Relaxed structures from a DFT study of a free-standing (011) film of 4 cation layers cut from polar orthorhombic (Pca21) HfO2; polar axis c, with 1 × (OH⁻ added on the positive face and H⁺ added on the negative face) per 37 Å² cell

They can include metastable forms, forms that only their symmetry keeps from distorting, and reference structures, such as a clean host or a free molecule. Many lattices were held, and may come from another functional. Learned potentials proposed many of the starting structures, and made any amorphous part.

A film (2 H, 8 Hf and 17 O atoms), relaxed in r2SCAN+rVV10:
27
Lattice="5.2247 0 0 0 7.1084 0 0 0 22.8" pbc="T T F"
H 4.849 0.002 7.005
O 5.2 6.704 7.796
Hf 0.159 0.147 9.648
O 4.076 1.729 9.597
O 1.377 1.812 9.651
O 3.551 4.328 10.103
O 0.89 5.242 10.054
Hf 0.067 3.35 10.238
Hf 2.785 1.676 11.196
O 3.949 6.881 11.176
Hf 2.458 5.299 11.384
O 1.336 0.145 11.552
O 1.649 3.344 11.863
O 4.467 2.67 11.969
Hf 5.051 6.977 13.031
O 3.853 5.112 13.057
O 3.243 0.916 13.331
O 1.271 5.407 13.328
Hf 0.092 3.565 13.634
O 0.654 1.51 13.966
Hf 2.712 5.197 14.82
Hf 2.405 1.653 14.925
O 3.839 3.269 14.973
O 4.665 6.161 15.049
O 1.453 3.606 15.207
H 5.162 6.517 15.795
O 2.201 6.947 15.764

A film (2 H, 8 Hf and 17 O atoms), relaxed in r2SCAN+rVV10:
27
Lattice="5.2247 0 0 0 7.1084 0 0 0 22.6" pbc="T T F"
H 0.307 6.128 6.982
O 0.024 6.786 7.613
O 4.105 1.744 9.431
Hf 0.195 0.166 9.471
O 1.411 1.833 9.478
O 3.584 4.346 9.919
O 0.924 5.244 9.866
Hf 0.096 3.357 10.071
Hf 2.813 1.683 11.021
O 3.973 6.889 10.999
Hf 2.488 5.306 11.201
O 1.353 0.15 11.36
O 1.676 3.355 11.69
O 4.487 2.684 11.8
O 3.879 5.122 12.88
Hf 5.074 6.985 12.852
O 3.264 0.919 13.153
O 1.297 5.421 13.151
Hf 0.117 3.578 13.461
O 0.678 1.52 13.786
Hf 2.736 5.208 14.642
Hf 2.427 1.662 14.747
O 3.862 3.277 14.796
O 4.69 6.167 14.873
O 1.477 3.616 15.033
H 5.186 6.525 15.618
O 2.225 6.957 15.587
